Relaxed structures from a DFT study of a Si vacancy near the interface of pseudomorphic Si0.75Ge0.25 on Si(001)

They can include metastable forms and reference structures, such as a clean host or a free molecule. Learned potentials proposed many of the starting structures, and made any amorphous part.

A periodic cell (Ge30Si209), relaxed in r2SCAN:
239
Lattice="12.174 0 0 0 12.174 0 0 0 32.9198" pbc="T T T"
Si 7.912 0.606 0.677
Si 11.563 1.86 0.683
Si 3.037 3.039 0.697
Si 6.677 4.293 0.678
Ge 10.342 5.481 0.706
Si 1.83 6.691 0.697
Si 5.468 7.932 0.693
Ge 9.119 9.141 0.703
Ge 0.629 10.315 0.68
Si 4.268 11.571 0.697
Si 6.103 6.115 2.048
Ge 0.012 0.031 2.082
Si 3.657 1.22 2.071
Ge 7.306 2.449 2.077
Si 10.967 3.639 2.1
Si 2.407 4.856 2.054
Si 9.749 7.315 2.114
Si 1.231 8.487 2.102
Si 4.856 9.746 2.078
Si 8.471 10.985 2.081
Ge 4.248 5.502 3.437
Si 7.908 6.715 3.436
Si 1.863 0.616 3.466
Si 5.466 1.801 3.46
Si 9.16 3.035 3.475
Si 0.603 4.281 3.458
Si 11.58 7.901 3.474
Si 3.041 9.143 3.464
Si 6.669 10.358 3.459
Ge 10.306 11.574 3.495
Si 6.085 0.007 4.844
Si 3.611 7.324 4.844
Si 7.292 8.522 4.794
Si 10.972 9.715 4.832
Si 2.466 10.98 4.829
Si 9.718 1.249 4.896
Ge 1.21 2.441 4.872
Ge 4.867 3.631 4.879
Ge 8.529 4.883 4.857
Si 0.004 6.083 4.859
Si 7.885 0.646 6.23
Si 1.823 6.687 6.234
Ge 5.478 7.889 6.215
Ge 9.133 9.086 6.209
Ge 0.619 10.37 6.231
Si 4.259 11.619 6.215
Si 11.534 1.831 6.276
Si 3.029 3.054 6.293
Si 6.703 4.258 6.271
Si 10.38 5.47 6.257
Si 3.657 1.232 7.636
Si 7.301 2.446 7.633
Si 10.957 3.656 7.648
Si 2.429 4.882 7.639
Si 6.077 6.058 7.641
Si 9.719 7.253 7.628
Si 1.207 8.501 7.597
Ge 4.876 9.786 7.617
Ge 8.534 10.981 7.624
Si -0.001 0.032 7.652
Si 1.833 0.631 9.006
Si 5.477 1.865 9.005
Si 9.125 3.037 9.01
Si 0.611 4.269 9.018
Si 4.26 5.449 9.013
Si 7.903 6.654 8.992
Ge 11.552 7.917 9.016
Ge 3.001 9.139 9.025
Si 6.706 10.361 9.017
Si 10.373 11.579 9.033
Ge 6.114 0.033 10.399
Si 9.73 1.216 10.381
Si 1.25 2.454 10.377
Si 4.872 3.656 10.418
Si 8.489 4.849 10.375
Si 0.018 6.078 10.405
Ge 3.647 7.263 10.446
Ge 7.311 8.51 10.395
Si 10.949 9.765 10.423
Si 2.376 10.987 10.396
Si 7.952 0.633 11.807
Ge 11.586 1.796 11.764
Si 3.041 3.055 11.784
Si 6.702 4.272 11.792
Ge 10.318 5.512 11.766
Si 1.788 6.661 11.835
Si 5.497 7.88 11.818
Si 9.136 9.167 11.797
Si 0.601 10.343 11.789
Ge 4.218 11.582 11.79
Si 3.603 1.243 13.179
Si 7.331 2.455 13.157
Ge 10.951 3.653 13.202
Si 2.422 4.84 13.196
Si 6.112 6.089 13.2
Si 9.698 7.349 13.168
Si 1.225 8.528 13.155
Ge 4.882 9.717 13.212
Si 8.535 10.978 13.176
Si 0 12.135 13.186
Si 1.812 0.569 14.55
Ge 5.477 1.834 14.545
Si 4.261 5.48 14.528
Si 9.101 3.07 14.579
Si 0.62 4.202 14.593
Si 7.924 6.756 14.591
Ge 11.542 7.954 14.552
Si 3.014 9.108 14.573
Si 6.741 10.37 14.58
Si 10.351 11.56 14.556
Si 4.845 3.684 15.921
Si 8.509 4.904 15.924
Ge 0.017 6.063 15.944
Si 3.68 7.296 15.906
Si 2.425 10.944 15.925
Si 6.083 12.158 15.944
Ge 9.715 1.212 15.969
Ge 1.162 2.332 16.03
Si 7.366 8.605 16.002
Si 10.947 9.787 15.981
Si 7.859 0.624 17.348
Si 3.055 3.032 17.309
Si 6.663 4.312 17.266
Si 10.324 5.467 17.31
Si 1.893 6.669 17.291
Si 5.498 7.946 17.274
Si 0.62 10.337 17.326
Si 4.249 11.559 17.273
Si 11.496 1.654 17.509
Si 9.175 9.293 17.451
Si 3.64 1.198 18.642
Si 7.243 2.492 18.623
Si 6.086 6.122 18.642
Si 1.276 8.487 18.619
Si 4.884 9.759 18.635
Si 10.922 3.625 18.677
Si 2.444 4.852 18.661
Si 9.762 7.34 18.656
Si 8.597 11.207 18.912
Si 12.071 11.895 18.948
Si 1.821 0.57 20.017
Si 5.45 1.832 20.009
Si 9.069 3.036 19.999
Si 0.596 4.258 19.999
Si 4.268 5.489 20.005
Si 7.921 6.722 19.994
Si 11.618 7.933 19.98
Si 3.07 9.141 20.005
Si 6.691 10.396 20.018
Si 9.583 1.02 21.092
Si 11.121 9.972 21.059
Si 1.184 2.409 21.342
Si 7.335 8.565 21.344
Si 6.045 0.016 21.385
Si 4.846 3.657 21.362
Si 8.5 4.883 21.355
Si 0.016 6.098 21.354
Si 3.676 7.318 21.36
Si 2.485 10.959 21.386
Si 11.453 1.711 22.542
Si 9.247 9.274 22.529
Si 7.898 0.619 22.68
Si 3.01 3.04 22.709
Si 6.678 4.274 22.713
Si 10.346 5.489 22.686
Si 1.842 6.702 22.71
Si 5.509 7.936 22.712
Si 0.625 10.356 22.67
Si 4.264 11.576 22.757
Si 12.154 0.003 24.019
Si 10.92 3.59 23.972
Si 9.775 7.393 23.965
Si 1.217 8.53 24.05
Si 8.542 10.97 24.021
Si 3.635 1.233 24.084
Si 7.301 2.446 24.054
Si 2.428 4.869 24.067
Si 6.089 6.106 24.069
Si 4.885 9.744 24.085
Si 1.795 0.622 25.411
Si 5.478 1.833 25.421
Si 9.131 3.045 25.404
Si 0.575 4.23 25.372
Si 4.259 5.487 25.425
Si 7.948 6.747 25.368
Si 11.563 7.928 25.402
Si 3.04 9.143 25.419
Si 6.726 10.352 25.412
Si 10.348 11.574 25.407
Si 8.537 4.899 26.742
Si 12.153 6.074 26.745
Si 6.096 0.004 26.774
Si 9.74 1.225 26.778
Si 1.204 2.444 26.778
Si 4.874 3.661 26.782
Si 3.643 7.313 26.779
Si 7.318 8.53 26.776
Si 10.955 9.749 26.775
Si 2.423 10.971 26.773
Si 7.913 0.619 28.143
Si 11.56 1.836 28.149
Si 3.041 3.052 28.136
Si 6.708 4.282 28.123
Si 10.344 5.482 28.136
Si 1.81 6.691 28.122
Si 5.481 7.919 28.13
Si 9.135 9.141 28.147
Si 0.606 10.354 28.141
Si 4.258 11.574 28.132
Si 0.002 0.007 29.507
Si 3.652 1.227 29.502
Si 7.305 2.451 29.499
Si 10.952 3.662 29.514
Si 2.431 4.879 29.499
Si 6.082 6.094 29.498
Si 9.735 7.307 29.502
Si 1.212 8.521 29.495
Si 4.87 9.743 29.492
Si 8.521 10.968 29.51
Si 1.829 0.615 30.871
Si 5.476 1.841 30.871
Si 9.124 3.049 30.875
Si 0.613 4.271 30.871
Si 4.255 5.487 30.87
Si 7.903 6.704 30.863
Si 11.562 7.912 30.861
Si 3.05 9.126 30.858
Si 6.689 10.358 30.865
Si 10.35 11.58 30.87
Si 6.086 0.009 32.236
Si 9.741 1.226 32.246
Si 1.219 2.442 32.238
Si 4.855 3.662 32.243
Si 8.493 4.875 32.225
Si 0.018 6.102 32.233
Si 3.649 7.31 32.246
Si 7.274 8.524 32.225
Si 10.952 9.741 32.208
Si 2.471 10.962 32.219

A periodic cell (Ge30Si209), relaxed in r2SCAN:
239
Lattice="12.174 0 0 0 12.174 0 0 0 32.9198" pbc="T T T"
Si 7.915 0.592 0.676
Si 11.566 1.847 0.684
Si 3.042 3.025 0.699
Si 6.682 4.279 0.677
Ge 10.345 5.468 0.704
Si 1.833 6.677 0.697
Si 5.472 7.918 0.688
Ge 9.122 9.128 0.702
Ge 0.631 10.302 0.681
Si 4.271 11.558 0.702
Si 6.109 6.103 2.046
Ge 0.016 0.018 2.083
Si 3.662 1.208 2.074
Ge 7.311 2.437 2.076
Si 10.971 3.626 2.1
Si 2.411 4.844 2.055
Si 9.752 7.303 2.113
Si 1.233 8.473 2.101
Si 4.859 9.73 2.077
Si 8.474 10.971 2.081
Ge 4.253 5.492 3.437
Si 7.913 6.703 3.436
Si 1.867 0.603 3.466
Si 5.472 1.791 3.46
Si 9.164 3.023 3.475
Si 0.607 4.268 3.458
Si 11.583 7.888 3.474
Si 3.043 9.129 3.464
Si 6.672 10.344 3.459
Ge 10.308 11.561 3.494
Si 3.616 7.313 4.846
Si 7.296 8.509 4.795
Si 10.976 9.703 4.832
Si 2.47 10.967 4.828
Si 6.09 12.17 4.843
Si 9.722 1.237 4.896
Ge 1.214 2.428 4.872
Ge 4.873 3.62 4.879
Ge 8.533 4.871 4.856
Si 0.007 6.071 4.859
Si 7.889 0.634 6.232
Si 1.826 6.675 6.232
Ge 5.483 7.878 6.218
Ge 9.137 9.075 6.21
Ge 0.623 10.36 6.229
Si 4.264 11.608 6.21
Si 11.538 1.819 6.275
Si 3.035 3.042 6.292
Si 6.709 4.246 6.272
Si 10.384 5.458 6.257
Si 3.661 1.217 7.635
Si 7.305 2.433 7.636
Si 10.96 3.643 7.647
Si 2.432 4.869 7.636
Si 6.08 6.043 7.642
Si 9.724 7.243 7.628
Si 1.214 8.491 7.593
Ge 4.888 9.783 7.617
Ge 8.541 10.971 7.627
Si 0.003 0.021 7.652
Si 1.836 0.621 9.006
Si 5.48 1.847 9.004
Si 9.13 3.025 9.013
Si 0.615 4.257 9.014
Si 4.262 5.431 9.013
Si 7.906 6.645 8.99
Ge 11.558 7.908 9.012
Ge 3.011 9.134 9.015
Si 6.717 10.356 9.026
Si 10.38 11.57 9.037
Ge 6.129 0.029 10.414
Si 9.739 1.207 10.388
Si 1.251 2.444 10.379
Si 4.862 3.63 10.418
Si 8.49 4.84 10.372
Si 0.027 6.069 10.397
Ge 3.662 7.259 10.43
Ge 7.318 8.5 10.398
Si 10.957 9.754 10.423
Si 2.382 10.976 10.391
Si 7.971 0.636 11.829
Ge 11.593 1.79 11.774
Si 3.031 3.033 11.799
Si 6.693 4.253 11.777
Ge 10.324 5.506 11.753
Si 1.808 6.664 11.811
Si 5.502 7.867 11.82
Si 9.144 9.155 11.798
Si 0.609 10.332 11.787
Ge 4.224 11.568 11.785
Si 1.233 8.513 13.147
Si 3.594 1.207 13.191
Si 7.347 2.474 13.172
Ge 10.961 3.661 13.2
Si 2.44 4.858 13.179
Si 6.105 6.057 13.186
Si 9.709 7.334 13.164
Ge 4.877 9.704 13.211
Si 8.543 10.963 13.183
Si 0.01 12.119 13.189
Ge 5.479 1.823 14.524
Si 4.265 5.469 14.545
Ge 11.557 7.938 14.548
Si 1.809 0.513 14.584
Si 9.12 3.122 14.606
Si 0.64 4.256 14.561
Si 7.922 6.703 14.558
Si 3.01 9.09 14.58
Si 6.737 10.352 14.571
Si 10.365 11.544 14.559
Ge 9.719 1.226 15.925
Ge 1.233 2.399 15.932
Si 4.899 3.671 15.92
Si 3.659 7.285 15.926
Si 7.318 8.517 15.927
Si 6.063 12.147 15.921
Si 8.576 4.966 16.012
Ge 0.021 6.074 15.985
Si 10.945 9.752 15.981
Si 2.375 10.853 16.003
Si 7.849 0.624 17.289
Si 11.559 1.822 17.328
Si 3.11 3.01 17.284
Si 6.718 4.292 17.286
Si 1.884 6.667 17.349
Si 5.485 7.91 17.267
Si 9.115 9.148 17.326
Si 4.237 11.523 17.28
Si 10.381 5.629 17.479
Si 0.557 10.188 17.452
Si 3.663 1.183 18.642
Si 7.299 2.456 18.644
Si 2.5 4.813 18.638
Si 6.109 6.108 18.638
Si 4.849 9.71 18.635
Si 8.462 10.989 18.629
Si 10.973 3.677 18.674
Si 12.15 12.135 18.667
Si 9.837 7.568 18.924
Si 1.135 8.261 18.908
Si 1.821 0.59 19.993
Si 5.481 1.819 20.001
Si 9.134 3.048 20.001
Si 0.661 4.268 19.992
Si 4.298 5.475 20.011
Si 7.92 6.742 20.017
Si 3.04 9.08 20.019
Si 6.663 10.335 20.007
Si 10.294 11.542 19.991
Si 0.157 6.29 21.081
Si 10.797 9.517 21.078
Si 8.551 4.899 21.341
Si 2.405 10.918 21.342
Si 9.721 1.209 21.356
Si 1.235 2.426 21.354
Si 4.897 3.647 21.361
Si 3.698 7.291 21.386
Si 7.256 8.523 21.388
Si 6.065 12.163 21.359
Si 10.46 5.599 22.536
Si 0.496 10.213 22.534
Si 7.897 0.603 22.712
Si 11.565 1.818 22.687
Si 3.061 3.034 22.709
Si 6.729 4.267 22.712
Si 1.842 6.688 22.675
Si 9.114 9.127 22.676
Si 4.231 11.546 22.709
Si 5.477 7.906 22.759
Si 10.992 3.72 23.97
Si 9.758 7.302 24.019
Si 1.198 8.511 24.018
Si 12.138 12.091 23.969
Si 3.648 1.202 24.067
Si 7.31 2.436 24.068
Si 2.437 4.86 24.051
Si 6.102 6.074 24.086
Si 4.854 9.739 24.084
Si 8.52 10.952 24.055
Si 1.792 0.561 25.369
Si 5.479 1.818 25.424
Si 9.165 3.077 25.371
Si 0.608 4.261 25.403
Si 4.259 5.472 25.421
Si 7.944 6.684 25.411
Si 11.565 7.907 25.405
Si 3.013 9.129 25.409
Si 6.697 10.339 25.423
Si 10.35 11.554 25.405
Si 9.759 1.234 26.748
Si 1.2 2.407 26.744
Si 4.864 3.643 26.781
Si 8.533 4.86 26.778
Si 12.172 6.082 26.775
Si 3.641 7.302 26.77
Si 7.318 8.51 26.774
Si 10.959 9.731 26.776
Si 2.423 10.951 26.776
Si 6.092 12.168 26.784
Si 7.927 0.617 28.124
Si 11.568 1.822 28.139
Si 3.03 3.022 28.123
Si 6.697 4.251 28.137
Si 10.352 5.468 28.146
Si 1.824 6.689 28.141
Si 5.479 7.903 28.125
Si 9.136 9.127 28.144
Si 0.606 10.341 28.144
Si 4.256 11.559 28.138
Si 3.649 1.212 29.505
Si 7.304 2.427 29.505
Si 10.96 3.645 29.514
Si 2.431 4.854 29.494
Si 6.079 6.077 29.497
Si 9.737 7.295 29.504
Si 1.221 8.516 29.507
Si 4.874 9.727 29.492
Si 8.529 10.963 29.498
Si 0.003 12.169 29.505
Si 1.828 0.601 30.874
Si 5.476 1.82 30.874
Si 9.127 3.033 30.872
Si 0.617 4.255 30.874
Si 4.255 5.466 30.867
Si 7.902 6.691 30.861
Si 11.565 7.901 30.862
Si 3.057 9.117 30.866
Si 6.695 10.349 30.858
Si 10.353 11.569 30.868
Si 9.743 1.213 32.246
Si 1.222 2.429 32.242
Si 4.86 3.645 32.244
Si 8.497 4.861 32.222
Si 0.021 6.089 32.232
Si 3.651 7.292 32.244
Si 7.278 8.513 32.22
Si 10.955 9.729 32.208
Si 2.475 10.951 32.224
Si 6.087 12.165 32.239

A periodic cell (Ge30Si209, charge +1, net moment 1 μB), relaxed in r2SCAN:
239
Lattice="12.174 0 0 0 12.174 0 0 0 32.9198" pbc="T T T"
Si 7.914 0.61 0.682
Si 11.563 1.865 0.687
Si 3.037 3.043 0.704
Si 6.679 4.297 0.684
Ge 10.341 5.486 0.71
Si 1.829 6.696 0.704
Si 5.469 7.936 0.701
Ge 9.12 9.145 0.709
Ge 0.629 10.32 0.686
Si 4.27 11.577 0.707
Ge 0.011 0.035 2.084
Si 3.658 1.225 2.076
Ge 7.307 2.453 2.08
Si 10.966 3.643 2.102
Si 2.406 4.86 2.058
Si 6.104 6.118 2.052
Si 9.749 7.319 2.117
Si 1.229 8.49 2.105
Si 4.856 9.749 2.082
Si 8.472 10.988 2.084
Ge 4.249 5.502 3.437
Si 7.91 6.715 3.437
Si 1.863 0.616 3.465
Si 5.468 1.803 3.46
Si 9.162 3.035 3.474
Si 0.603 4.281 3.458
Si 11.581 7.901 3.474
Si 3.041 9.142 3.464
Si 6.67 10.358 3.459
Ge 10.307 11.574 3.494
Si 6.086 0.006 4.84
Si 3.611 7.323 4.84
Si 7.293 8.521 4.792
Si 10.972 9.714 4.83
Si 2.464 10.979 4.825
Si 9.719 1.248 4.893
Ge 1.209 2.44 4.867
Ge 4.868 3.631 4.875
Ge 8.531 4.882 4.854
Si 0.004 6.082 4.856
Si 7.887 0.641 6.224
Si 1.824 6.683 6.227
Ge 5.479 7.883 6.206
Ge 9.134 9.081 6.204
Ge 0.62 10.367 6.224
Si 4.26 11.614 6.205
Si 11.536 1.826 6.27
Si 3.031 3.05 6.284
Si 6.707 4.254 6.264
Si 10.382 5.465 6.253
Si 12.172 0.027 7.644
Si 3.656 1.225 7.623
Si 7.302 2.439 7.623
Si 10.959 3.65 7.641
Si 2.429 4.876 7.627
Si 6.079 6.052 7.629
Si 9.72 7.248 7.621
Si 1.207 8.497 7.587
Ge 4.877 9.781 7.604
Ge 8.535 10.975 7.616
Si 1.834 0.625 8.992
Si 5.476 1.851 8.986
Si 9.127 3.026 8.998
Si 0.616 4.261 9.006
Si 4.262 5.439 8.996
Si 7.904 6.645 8.98
Ge 11.555 7.909 9.005
Ge 3.005 9.134 9.009
Si 6.707 10.35 9.003
Si 10.375 11.57 9.024
Ge 6.114 0.022 10.38
Si 9.731 1.207 10.369
Si 1.254 2.445 10.366
Si 4.867 3.641 10.393
Si 8.487 4.837 10.359
Si 0.025 6.069 10.39
Ge 3.653 7.256 10.421
Ge 7.31 8.499 10.38
Si 10.951 9.755 10.411
Si 2.376 10.979 10.378
Ge 11.589 1.787 11.746
Ge 10.321 5.497 11.74
Si 7.949 0.62 11.787
Si 3.046 3.042 11.772
Si 6.692 4.249 11.762
Si 1.804 6.651 11.81
Si 5.497 7.866 11.802
Si 9.136 9.151 11.78
Si 0.607 10.331 11.772
Ge 4.219 11.573 11.77
Si 7.324 2.442 13.133
Si 9.699 7.327 13.14
Si 1.239 8.513 13.128
Si 3.611 1.227 13.165
Ge 10.955 3.645 13.18
Si 2.434 4.834 13.177
Si 6.096 6.057 13.166
Ge 4.873 9.707 13.19
Si 8.531 10.964 13.152
Si 0.007 12.124 13.164
Si 1.817 0.558 14.534
Ge 5.484 1.821 14.54
Si 9.095 3.062 14.543
Si 4.263 5.463 14.528
Si 7.914 6.696 14.536
Ge 11.557 7.925 14.508
Si 10.353 11.543 14.522
Si 0.627 4.211 14.559
Si 3.014 9.096 14.564
Si 6.737 10.354 14.555
Ge 9.723 1.208 15.915
Si 4.859 3.666 15.925
Si 8.509 4.876 15.909
Ge 0.019 6.055 15.93
Si 3.667 7.282 15.902
Si 7.316 8.527 15.911
Si 10.96 9.755 15.915
Si 2.424 10.935 15.916
Si 6.088 12.133 15.937
Ge 1.191 2.353 15.981
Si 7.904 0.602 17.33
Si 3.057 3.034 17.307
Si 6.685 4.27 17.276
Si 10.328 5.44 17.289
Si 1.877 6.676 17.294
Si 5.493 7.915 17.267
Si 9.165 9.124 17.292
Si 0.594 10.337 17.306
Si 4.249 11.552 17.281
Si 11.503 1.719 17.425
Si 3.622 1.195 18.645
Si 7.272 2.445 18.65
Si 6.09 6.094 18.641
Si 9.755 7.285 18.638
Si 1.258 8.505 18.622
Si 4.888 9.74 18.628
Si 8.506 10.929 18.637
Si 10.936 3.63 18.67
Si 2.443 4.858 18.66
Si 12.056 12.009 18.806
Si 1.774 0.591 20.022
Si 5.447 1.827 20.012
Si 9.1 3.048 20.015
Si 0.597 4.277 20.003
Si 4.266 5.487 20.009
Si 7.915 6.713 19.997
Si 11.585 7.947 19.973
Si 3.063 9.145 20.007
Si 6.713 10.364 20.031
Si 10.993 9.896 21.156
Si 6.086 0.021 21.372
Si 9.708 1.233 21.355
Si 1.204 2.447 21.362
Si 4.863 3.663 21.368
Si 8.509 4.889 21.366
Si 0.002 6.115 21.36
Si 3.664 7.319 21.362
Si 7.315 8.534 21.364
Si 2.46 10.972 21.372
Si 9.182 9.239 22.612
Si 7.912 0.629 22.723
Si 11.545 1.835 22.699
Si 3.032 3.06 22.72
Si 6.689 4.277 22.725
Si 10.345 5.508 22.706
Si 1.828 6.721 22.715
Si 5.485 7.932 22.726
Si 0.587 10.398 22.664
Si 4.271 11.586 22.736
Si 9.762 7.377 24.017
Si 1.195 8.556 24.047
Si 12.166 0.023 24.067
Si 3.648 1.24 24.084
Si 7.301 2.459 24.084
Si 10.946 3.675 24.068
Si 2.43 4.891 24.078
Si 6.087 6.108 24.082
Si 4.875 9.757 24.084
Si 8.532 10.979 24.066
Si 1.819 0.631 25.435
Si 5.474 1.848 25.443
Si 9.13 3.066 25.436
Si 0.602 4.282 25.432
Si 4.257 5.5 25.438
Si 7.93 6.746 25.401
Si 11.561 7.947 25.424
Si 3.029 9.164 25.419
Si 6.705 10.365 25.434
Si 10.348 11.59 25.437
Si 6.089 0.018 26.795
Si 9.739 1.241 26.802
Si 1.212 2.459 26.797
Si 4.866 3.676 26.799
Si 8.528 4.908 26.777
Si 12.165 6.113 26.789
Si 3.638 7.332 26.784
Si 7.309 8.542 26.794
Si 10.955 9.764 26.798
Si 2.43 10.98 26.795
Si 6.698 4.29 28.146
Si 5.473 7.932 28.143
Si 7.911 0.629 28.159
Si 11.566 1.849 28.164
Si 3.042 3.065 28.159
Si 10.344 5.499 28.154
Si 1.82 6.719 28.152
Si 9.131 9.152 28.161
Si 0.609 10.368 28.159
Si 4.26 11.584 28.156
Si 0.004 0.02 29.521
Si 3.652 1.238 29.521
Si 7.301 2.459 29.515
Si 10.954 3.675 29.526
Si 2.431 4.893 29.516
Si 6.074 6.106 29.512
Si 9.732 7.321 29.518
Si 1.217 8.542 29.52
Si 4.871 9.753 29.51
Si 8.52 10.979 29.523
Si 1.829 0.624 30.885
Si 5.476 1.847 30.887
Si 9.124 3.058 30.883
Si 0.613 4.282 30.883
Si 4.254 5.496 30.886
Si 7.899 6.714 30.873
Si 11.562 7.923 30.872
Si 3.053 9.14 30.879
Si 6.69 10.365 30.879
Si 10.351 11.589 30.879
Si 6.086 0.014 32.248
Si 1.219 2.452 32.247
Si 8.492 4.882 32.231
Si 0.016 6.112 32.241
Si 7.274 8.531 32.236
Si 10.952 9.75 32.217
Si 2.472 10.974 32.233
Si 9.741 1.234 32.252
Si 4.855 3.669 32.254
Si 3.648 7.318 32.259

A periodic cell (Ge30Si209, charge +1, net moment 1 μB), relaxed in r2SCAN:
239
Lattice="12.174 0 0 0 12.174 0 0 0 32.9198" pbc="T T T"
Si 7.913 0.606 0.685
Si 11.563 1.86 0.691
Si 3.036 3.039 0.708
Si 6.677 4.292 0.687
Ge 10.339 5.481 0.713
Si 1.828 6.69 0.707
Si 5.467 7.93 0.704
Ge 9.119 9.14 0.713
Ge 0.628 10.316 0.69
Si 4.27 11.573 0.711
Ge 0.011 0.031 2.088
Si 3.658 1.221 2.08
Ge 7.306 2.448 2.083
Si 10.966 3.638 2.104
Si 2.405 4.855 2.061
Si 6.103 6.113 2.056
Si 9.748 7.314 2.12
Si 1.229 8.486 2.108
Si 4.856 9.744 2.085
Si 8.471 10.984 2.087
Ge 4.248 5.497 3.44
Si 7.909 6.711 3.439
Si 1.863 0.612 3.468
Si 5.468 1.799 3.463
Si 9.161 3.031 3.477
Si 0.602 4.277 3.46
Si 11.58 7.896 3.476
Si 3.04 9.138 3.466
Si 6.67 10.353 3.462
Ge 10.306 11.569 3.497
Si 6.086 0.002 4.842
Si 3.612 7.319 4.844
Si 7.294 8.517 4.795
Si 10.972 9.71 4.832
Si 2.464 10.974 4.828
Si 9.719 1.244 4.895
Ge 1.209 2.435 4.87
Ge 4.868 3.627 4.879
Ge 8.531 4.878 4.856
Si 0.004 6.078 4.859
Si 7.887 0.636 6.226
Si 1.823 6.679 6.229
Ge 5.48 7.88 6.21
Ge 9.135 9.076 6.207
Ge 0.62 10.363 6.227
Si 4.261 11.61 6.206
Si 11.536 1.822 6.272
Si 3.031 3.046 6.287
Si 6.707 4.249 6.266
Si 10.383 5.461 6.255
Si -0.001 0.022 7.646
Si 3.656 1.22 7.624
Si 7.303 2.434 7.625
Si 10.96 3.646 7.643
Si 2.43 4.873 7.629
Si 6.08 6.048 7.631
Si 9.722 7.244 7.624
Si 1.209 8.493 7.589
Ge 4.88 9.779 7.607
Ge 8.537 10.971 7.618
Si 1.835 0.62 8.995
Si 5.477 1.846 8.986
Si 9.127 3.023 9
Si 0.616 4.256 9.008
Si 4.263 5.436 8.996
Si 7.905 6.641 8.982
Ge 11.556 7.905 9.008
Ge 3.006 9.132 9.009
Si 6.71 10.347 9.006
Si 10.376 11.566 9.027
Ge 6.117 0.019 10.383
Si 9.732 1.203 10.372
Si 1.256 2.442 10.368
Si 4.869 3.635 10.391
Si 8.488 4.833 10.361
Si 0.026 6.064 10.392
Ge 3.657 7.255 10.42
Ge 7.313 8.495 10.382
Si 10.953 9.751 10.415
Si 2.379 10.976 10.381
Ge 11.591 1.783 11.749
Ge 10.322 5.494 11.743
Si 7.953 0.616 11.792
Si 3.05 3.039 11.771
Si 6.692 4.243 11.762
Si 1.807 6.653 11.807
Si 5.499 7.863 11.802
Si 9.138 9.147 11.783
Si 0.608 10.329 11.774
Ge 4.223 11.568 11.77
Si 7.328 2.439 13.139
Si 9.699 7.323 13.146
Si 1.239 8.51 13.131
Si 3.619 1.225 13.164
Ge 10.957 3.641 13.184
Si 2.443 4.838 13.169
Si 6.099 6.05 13.163
Ge 4.879 9.702 13.191
Si 8.531 10.958 13.158
Si 0.01 12.122 13.167
Si 1.825 0.559 14.526
Ge 5.49 1.812 14.543
Si 0.638 4.224 14.547
Si 4.268 5.46 14.529
Si 7.91 6.688 14.535
Ge 11.555 7.929 14.515
Si 10.355 11.538 14.523
Si 9.1 3.056 14.552
Si 3.018 9.093 14.559
Si 6.735 10.344 14.557
Ge 9.722 1.196 15.925
Si 4.875 3.665 15.926
Si 8.518 4.876 15.918
Ge 0.02 6.055 15.933
Si 3.664 7.279 15.904
Si 7.319 8.511 15.91
Si 10.947 9.754 15.93
Si 2.426 10.93 15.909
Si 6.1 12.129 15.945
Ge 1.215 2.374 15.957
Si 7.904 0.573 17.336
Si 3.074 3.04 17.301
Si 6.7 4.263 17.283
Si 10.336 5.453 17.304
Si 1.869 6.682 17.3
Si 5.487 7.906 17.264
Si 9.137 9.114 17.29
Si 0.601 10.339 17.29
Si 4.248 11.546 17.271
Si 11.533 1.769 17.369
Si 3.656 1.201 18.641
Si 6.098 6.091 18.643
Si 1.225 8.512 18.638
Si 4.86 9.726 18.626
Si 7.297 2.426 18.651
Si 10.951 3.634 18.672
Si 2.451 4.86 18.659
Si 9.761 7.305 18.662
Si 8.54 10.906 18.704
Si 12.135 12.08 18.746
Si 1.82 0.609 20.004
Si 5.469 1.822 20.01
Si 9.12 3.026 20.012
Si 0.616 4.258 20.004
Si 4.277 5.48 20.009
Si 7.928 6.699 20.004
Si 11.598 7.91 20.004
Si 3.045 9.122 19.996
Si 6.67 10.339 20
Si 10.323 11.439 20.18
Si 2.397 10.942 21.341
Si 9.72 1.19 21.39
Si 1.212 2.433 21.367
Si 4.872 3.655 21.368
Si 8.528 4.868 21.367
Si 0.019 6.096 21.358
Si 3.683 7.315 21.361
Si 7.361 8.549 21.35
Si 6.066 12.168 21.362
Si 9.23 9.277 22.614
Si 7.875 0.633 22.743
Si 11.547 1.853 22.725
Si 3.037 3.055 22.721
Si 6.695 4.276 22.725
Si 10.357 5.507 22.711
Si 1.847 6.703 22.716
Si 5.515 7.936 22.723
Si 0.579 10.369 22.72
Si 4.23 11.568 22.73
Si 9.781 7.397 23.994
Si 12.13 0.012 24.067
Si 3.636 1.228 24.079
Si 7.289 2.46 24.094
Si 10.951 3.683 24.086
Si 2.44 4.881 24.084
Si 6.1 6.109 24.078
Si 1.184 8.527 24.051
Si 4.868 9.75 24.074
Si 8.528 10.983 24.067
Si 1.816 0.611 25.433
Si 5.465 1.84 25.446
Si 9.126 3.064 25.442
Si 0.607 4.28 25.442
Si 4.266 5.496 25.438
Si 7.941 6.754 25.393
Si 11.558 7.932 25.441
Si 3.032 9.157 25.423
Si 6.694 10.358 25.436
Si 10.331 11.588 25.459
Si 6.084 0.014 26.796
Si 9.732 1.244 26.814
Si 1.204 2.447 26.797
Si 4.864 3.669 26.802
Si 8.531 4.911 26.776
Si 12.168 6.103 26.803
Si 3.638 7.32 26.785
Si 7.311 8.539 26.792
Si 10.952 9.757 26.804
Si 2.423 10.968 26.797
Si 6.698 4.288 28.145
Si 5.473 7.928 28.144
Si 7.904 0.625 28.166
Si 11.562 1.844 28.172
Si 3.039 3.054 28.157
Si 10.342 5.493 28.162
Si 1.821 6.714 28.16
Si 9.128 9.148 28.167
Si 0.605 10.361 28.166
Si 4.258 11.577 28.16
Si 0.002 0.014 29.526
Si 3.648 1.232 29.523
Si 7.298 2.457 29.517
Si 10.952 3.67 29.532
Si 2.428 4.884 29.517
Si 6.073 6.1 29.513
Si 9.73 7.316 29.523
Si 1.218 8.537 29.527
Si 4.87 9.747 29.513
Si 8.517 10.974 29.528
Si 1.828 0.619 30.89
Si 5.474 1.843 30.889
Si 9.122 3.052 30.887
Si 0.611 4.277 30.888
Si 4.252 5.489 30.886
Si 7.896 6.709 30.877
Si 11.56 7.918 30.877
Si 3.052 9.135 30.884
Si 6.689 10.36 30.883
Si 10.349 11.583 30.884
Si 8.49 4.877 32.234
Si 0.015 6.107 32.245
Si 7.272 8.525 32.24
Si 10.951 9.745 32.221
Si 2.472 10.969 32.238
Si 6.085 0.01 32.25
Si 9.739 1.229 32.256
Si 1.217 2.447 32.251
Si 4.853 3.664 32.257
Si 3.647 7.312 32.261
